Relaxed surfaces of NiMg7O8 (Fm-3m)

Miller indices refer to the conventional cell with roughly a = 8.4 Å. A slab's termination, or an adsorbate's site, needn't be the most stable one. Unless it was free, the lattice is the bulk crystal's, which may come from another functional.

A (100) slab (28 Mg, 4 Ni and 32 O atoms), relaxed in r2SCAN with the first 32 atoms held:
64
Lattice="5.9368 0 0 0 5.9368 0 0 0 29.0245" pbc="T T F"
O 0 0 5.902
O 2.968 0 5.904
Mg 1.487 1.487 5.949
Mg 4.449 1.487 5.949
O 0 2.968 5.904
O 2.968 2.968 5.877
Mg 1.487 4.449 5.949
Mg 4.449 4.449 5.949
Mg 0 0 8.008
Mg 2.968 0 8.02
O 1.477 1.477 8.024
O 4.46 1.477 8.024
Mg 0 2.968 8.02
Ni 2.968 2.968 8.011
O 1.477 4.46 8.024
O 4.46 4.46 8.024
O 0 0 10.108
O 2.968 0 10.12
Mg 1.484 1.484 10.12
Mg 4.453 1.484 10.12
O 0 2.968 10.12
O 2.968 2.968 10.131
Mg 1.484 4.453 10.12
Mg 4.453 4.453 10.12
Ni 0 0 12.219
Mg 2.968 0 12.219
O 1.493 1.493 12.219
O 4.444 1.493 12.219
Mg 0 2.968 12.219
Mg 2.968 2.968 12.219
O 1.493 4.444 12.219
O 4.444 4.444 12.219
O 0 0 14.329
O 2.968 0 14.318
Mg 1.484 1.484 14.318
Mg 4.453 1.484 14.318
O 0 2.968 14.318
O 2.968 2.968 14.306
Mg 1.484 4.453 14.318
Mg 4.453 4.453 14.318
Mg 0 0 16.415
Mg 2.968 0 16.416
O 1.476 1.476 16.417
O 4.461 1.476 16.417
Mg 0 2.968 16.416
Ni 2.968 2.968 16.416
O 1.476 4.461 16.417
O 4.461 4.461 16.417
O 0 0 18.505
O 2.968 0 18.512
Mg 1.488 1.488 18.521
Mg 4.449 1.488 18.521
O 0 2.968 18.512
O 2.968 2.968 18.523
Mg 1.488 4.449 18.521
Mg 4.449 4.449 18.521
Ni 0 0 20.564
Mg 2.968 0 20.602
O 1.489 1.489 20.63
O 4.448 1.489 20.63
Mg 0 2.968 20.602
Mg 2.968 2.968 20.604
O 1.489 4.448 20.63
O 4.448 4.448 20.63

A (100) slab with H added as an adsorbate (1 H, 56 Mg, 8 Ni and 64 O atoms, net moment 1 μB), relaxed in r2SCAN with the first 64 atoms held:
129
Lattice="5.9368 5.9368 0 -5.9368 5.9368 0 0 0 29.0245" pbc="T T F"
O 0 0 5.902
Mg -1.487 1.487 5.949
Mg 1.487 1.487 5.949
O -2.968 2.968 5.877
O 0 2.968 5.904
O 2.968 2.968 5.877
Mg -4.449 4.449 5.949
Mg -1.487 4.449 5.949
Mg 1.487 4.449 5.949
Mg 4.449 4.449 5.949
O -2.968 5.937 5.904
O 0 5.937 5.902
O 2.968 5.937 5.904
Mg -1.487 7.424 5.949
Mg 1.487 7.424 5.949
O 0 8.905 5.904
Mg 0 0 8.008
O -1.477 1.477 8.024
O 1.477 1.477 8.024
Ni -2.968 2.968 8.011
Mg 0 2.968 8.02
Ni 2.968 2.968 8.011
O -4.46 4.46 8.024
O -1.477 4.46 8.024
O 1.477 4.46 8.024
O 4.46 4.46 8.024
Mg -2.968 5.937 8.02
Mg 0 5.937 8.008
Mg 2.968 5.937 8.02
O -1.477 7.414 8.024
O 1.477 7.414 8.024
Mg 0 8.905 8.02
O 0 0 10.108
Mg -1.484 1.484 10.12
Mg 1.484 1.484 10.12
O -2.968 2.968 10.131
O 0 2.968 10.12
O 2.968 2.968 10.131
Mg -4.453 4.453 10.12
Mg -1.484 4.453 10.12
Mg 1.484 4.453 10.12
Mg 4.453 4.453 10.12
O -2.968 5.937 10.12
O 0 5.937 10.108
O 2.968 5.937 10.12
Mg -1.484 7.421 10.12
Mg 1.484 7.421 10.12
O 0 8.905 10.12
Ni 0 0 12.219
O -1.493 1.493 12.219
O 1.493 1.493 12.219
Mg -2.968 2.968 12.219
Mg 0 2.968 12.219
Mg 2.968 2.968 12.219
O -4.444 4.444 12.219
O -1.493 4.444 12.219
O 1.493 4.444 12.219
O 4.444 4.444 12.219
Mg -2.968 5.937 12.219
Ni 0 5.937 12.219
Mg 2.968 5.937 12.219
O -1.493 7.429 12.219
O 1.493 7.429 12.219
Mg 0 8.905 12.219
O 0.001 0 14.329
Mg -1.483 1.484 14.318
Mg 1.484 1.484 14.318
O -2.968 2.968 14.308
O 0.001 2.968 14.318
O 2.969 2.968 14.308
Mg -4.452 4.453 14.318
Mg -1.484 4.452 14.318
Mg 1.485 4.452 14.318
Mg 4.454 4.453 14.318
O -2.968 5.937 14.318
O 0.001 5.937 14.328
O 2.969 5.937 14.318
Mg -1.484 7.421 14.318
Mg 1.485 7.421 14.318
O 0.001 8.905 14.318
O -1.473 1.474 16.419
Ni -2.967 2.968 16.417
Mg 0.001 2.969 16.417
O -4.461 4.462 16.419
O -1.474 4.461 16.416
O 1.477 4.461 16.416
Mg -5.936 5.936 16.419
Mg -2.966 5.936 16.417
Mg 0.001 5.936 16.414
Mg 2.969 5.936 16.417
O -4.461 7.41 16.419
O -1.474 7.412 16.416
O 1.477 7.412 16.416
Ni -2.967 8.905 16.417
Mg 0.001 8.904 16.417
O -1.473 10.399 16.419
Mg -1.481 1.483 18.52
O -2.967 2.968 18.522
O 0.002 2.971 18.508
Mg -1.486 4.448 18.519
Mg 1.49 4.448 18.519
Mg -4.452 4.453 18.52
O -5.935 5.936 18.537
O -2.963 5.936 18.508
O 0.002 5.936 18.507
O 2.967 5.936 18.508
Mg -4.452 7.419 18.52
Mg -1.486 7.424 18.519
Mg 1.49 7.424 18.519
O -2.967 8.905 18.522
O 0.002 8.901 18.508
Mg -1.481 10.39 18.519
O -1.484 1.485 20.606
Mg -2.966 2.968 20.6
Mg 0.002 2.965 20.599
O -1.489 4.445 20.63
O 1.493 4.445 20.63
O -4.449 4.45 20.606
Ni -5.935 5.936 20.637
Mg -2.969 5.936 20.599
Ni 0.002 5.936 20.565
Mg 2.973 5.936 20.599
O -4.449 7.422 20.606
O -1.489 7.427 20.63
O 1.493 7.427 20.63
Mg -2.967 8.904 20.6
Mg 0.002 8.907 20.599
O -1.484 10.387 20.606
H -5.935 5.936 22.058

A (100) slab with H added as an adsorbate (1 H, 56 Mg, 8 Ni and 64 O atoms, net moment 1 μB), relaxed in r2SCAN with the first 64 atoms held:
129
Lattice="5.9368 5.9368 0 -5.9368 5.9368 0 0 0 29.0245" pbc="T T F"
O -1.489 1.489 5.895
O 1.489 1.489 5.895
Mg -2.968 2.968 5.92
Mg 0 2.968 5.922
Mg 2.968 2.968 5.92
O -4.448 4.448 5.895
O -1.489 4.448 5.895
O 1.489 4.448 5.895
O 4.448 4.448 5.895
Mg -2.968 5.937 5.922
Mg 2.968 5.937 5.922
O -1.489 7.425 5.895
O 1.489 7.425 5.895
Mg 0 8.905 5.922
Ni 0 0 5.96
Ni 0 5.937 5.96
O 0 0 8.019
Mg -1.488 1.488 8.003
Mg 1.488 1.488 8.003
O -2.968 2.968 8.001
O 0 2.968 8.012
O 2.968 2.968 8.001
Mg -4.449 4.449 8.003
Mg -1.488 4.449 8.003
Mg 1.488 4.449 8.003
Mg 4.449 4.449 8.003
O -2.968 5.937 8.012
O 0 5.937 8.019
O 2.968 5.937 8.012
Mg -1.488 7.424 8.003
Mg 1.488 7.424 8.003
O 0 8.905 8.012
Mg 0 0 10.108
O -1.476 1.476 10.108
O 1.476 1.476 10.108
Ni -2.968 2.968 10.108
Mg 0 2.968 10.108
Ni 2.968 2.968 10.108
O -4.461 4.461 10.108
O -1.476 4.461 10.108
O 1.476 4.461 10.108
O 4.461 4.461 10.108
Mg -2.968 5.937 10.108
Mg 0 5.937 10.108
Mg 2.968 5.937 10.108
O -1.476 7.413 10.108
O 1.476 7.413 10.108
Mg 0 8.905 10.108
O 0 0 12.195
Mg -1.484 1.484 12.207
Mg 1.484 1.484 12.207
O -2.968 2.968 12.219
O 0 2.968 12.207
O 2.968 2.968 12.219
Mg -4.453 4.453 12.207
Mg -1.484 4.453 12.207
Mg 1.484 4.453 12.207
Mg 4.453 4.453 12.207
O -2.968 5.937 12.207
O 0 5.937 12.195
O 2.968 5.937 12.207
Mg -1.484 7.421 12.207
Mg 1.484 7.421 12.207
O 0 8.905 12.207
Ni 0 0 14.308
O -1.494 1.494 14.314
O 1.484 1.484 14.3
Mg -2.968 2.968 14.311
Mg 0.001 2.968 14.307
Mg 2.968 2.968 14.288
O -4.443 4.443 14.314
O -1.494 4.443 14.314
O 1.484 4.453 14.3
O 4.453 4.453 14.3
Mg -2.968 5.938 14.307
Ni 0 5.937 14.308
Mg 2.968 5.936 14.307
O -1.484 7.421 14.3
O 1.494 7.431 14.314
Mg -0.001 8.905 14.307
O 2.968 2.968 16.294
O 0 0 16.434
Mg -1.481 1.481 16.411
Mg 1.5 1.5 16.406
O -2.968 2.968 16.412
O 0.002 2.968 16.42
Mg 1.5 4.437 16.406
Mg 4.436 4.437 16.406
Mg -4.456 4.456 16.411
Mg -1.481 4.456 16.411
O -2.968 5.939 16.42
O 0 5.937 16.434
O 2.968 5.935 16.42
Mg -1.5 7.437 16.406
Mg 1.481 7.418 16.411
O -0.002 8.905 16.42
Mg 0 0 18.516
O -1.478 1.478 18.523
O 1.474 1.474 18.537
Ni -2.968 2.968 18.518
Mg 0.019 2.968 18.513
Ni 2.968 2.968 18.541
O -4.459 4.459 18.523
O -1.478 4.459 18.523
O 1.474 4.463 18.537
O 4.463 4.463 18.537
Mg 0 5.937 18.516
Mg 2.968 5.918 18.513
Mg -2.968 5.955 18.513
O -1.474 7.411 18.537
O 1.478 7.414 18.523
Mg -0.019 8.905 18.513
Mg -1.49 1.491 20.583
Mg 1.461 1.461 20.603
O 0.02 2.968 20.645
Mg -4.446 4.446 20.583
Mg -1.49 4.446 20.583
Mg 1.461 4.476 20.603
Mg 4.476 4.476 20.603
O 2.968 5.916 20.645
O -2.968 5.957 20.645
Mg -1.461 7.397 20.603
Mg 1.49 7.427 20.583
O -0.02 8.905 20.645
O 0 0 20.657
O -2.968 2.968 20.673
O 0 5.937 20.657
O 2.968 2.968 21.455
H 2.969 2.969 22.43

A (100) slab with H added as an adsorbate (1 H, 56 Mg, 8 Ni and 64 O atoms, net moment 1 μB), relaxed in r2SCAN with the first 64 atoms held:
129
Lattice="5.9368 5.9368 0 -5.9368 5.9368 0 0 0 29.0245" pbc="T T F"
O 0 0 5.902
Mg -1.487 1.487 5.949
Mg 1.487 1.487 5.949
O -2.968 2.968 5.877
O 0 2.968 5.904
O 2.968 2.968 5.877
Mg -4.449 4.449 5.949
Mg -1.487 4.449 5.949
Mg 1.487 4.449 5.949
Mg 4.449 4.449 5.949
O -2.968 5.937 5.904
O 0 5.937 5.902
O 2.968 5.937 5.904
Mg -1.487 7.424 5.949
Mg 1.487 7.424 5.949
O 0 8.905 5.904
Mg 0 0 8.008
O -1.477 1.477 8.024
O 1.477 1.477 8.024
Ni -2.968 2.968 8.011
Mg 0 2.968 8.02
Ni 2.968 2.968 8.011
O -4.46 4.46 8.024
O -1.477 4.46 8.024
O 1.477 4.46 8.024
O 4.46 4.46 8.024
Mg -2.968 5.937 8.02
Mg 0 5.937 8.008
Mg 2.968 5.937 8.02
O -1.477 7.414 8.024
O 1.477 7.414 8.024
Mg 0 8.905 8.02
O 0 0 10.108
Mg -1.484 1.484 10.12
Mg 1.484 1.484 10.12
O -2.968 2.968 10.131
O 0 2.968 10.12
O 2.968 2.968 10.131
Mg -4.453 4.453 10.12
Mg -1.484 4.453 10.12
Mg 1.484 4.453 10.12
Mg 4.453 4.453 10.12
O -2.968 5.937 10.12
O 0 5.937 10.108
O 2.968 5.937 10.12
Mg -1.484 7.421 10.12
Mg 1.484 7.421 10.12
O 0 8.905 10.12
Ni 0 0 12.219
O -1.493 1.493 12.219
O 1.493 1.493 12.219
Mg -2.968 2.968 12.219
Mg 0 2.968 12.219
Mg 2.968 2.968 12.219
O -4.444 4.444 12.219
O -1.493 4.444 12.219
O 1.493 4.444 12.219
O 4.444 4.444 12.219
Mg -2.968 5.937 12.219
Ni 0 5.937 12.219
Mg 2.968 5.937 12.219
O -1.493 7.429 12.219
O 1.493 7.429 12.219
Mg 0 8.905 12.219
Mg -1.485 1.485 14.311
O -2.969 2.969 14.306
O 0.001 2.971 14.317
O 2.968 2.969 14.305
Mg -4.45 4.45 14.317
Mg -1.485 4.454 14.32
Mg 1.484 4.453 14.317
O -5.935 5.935 14.325
O -2.967 5.936 14.32
O 0 5.937 14.333
O 2.965 5.936 14.317
Mg -4.449 7.423 14.318
Mg -1.484 7.421 14.321
Mg 1.483 7.422 14.32
O 0.001 8.903 14.32
Mg -1.486 10.386 14.318
O -1.484 1.484 16.392
O 1.481 1.485 16.412
Ni -2.969 2.969 16.419
Mg 0.004 2.968 16.411
O -4.449 4.449 16.417
O -1.475 4.457 16.427
O 1.472 4.464 16.428
O 4.451 4.456 16.412
Mg -5.93 5.93 16.397
Mg -2.971 5.938 16.425
Mg -0.003 5.94 16.422
Mg 2.968 5.932 16.411
O -1.474 7.41 16.424
O 1.479 7.412 16.428
Ni -2.966 8.903 16.422
Mg -0.002 8.908 16.425
O -0.013 0.012 18.411
Mg -1.46 1.46 18.441
Mg 1.46 1.459 18.544
O -0.022 2.952 18.539
O 2.963 2.973 18.528
Mg -1.498 4.449 18.534
Mg 1.492 4.445 18.51
Mg -4.478 4.477 18.536
Mg 4.477 4.477 18.544
O -2.972 5.933 18.525
O 0.003 5.934 18.511
O 2.984 5.959 18.539
Mg -1.495 7.431 18.526
Mg 1.488 7.434 18.534
O 0.003 8.909 18.526
O -2.941 2.94 18.567
O 1.483 1.517 20.647
Mg -3.027 3.026 20.636
Mg 0.057 3.034 20.606
O -4.424 4.423 20.647
O -1.484 4.447 20.643
O 1.48 4.455 20.622
O 4.418 4.452 20.647
Mg 2.901 5.878 20.607
Mg -2.985 5.951 20.628
Ni -0.019 5.955 20.568
O -1.49 7.425 20.634
O 1.488 7.419 20.643
Mg -2.961 8.896 20.612
Mg -0.015 8.921 20.628
Ni 0.077 11.795 20.809
O 4.381 7.491 20.901
H 4.73 7.141 21.761
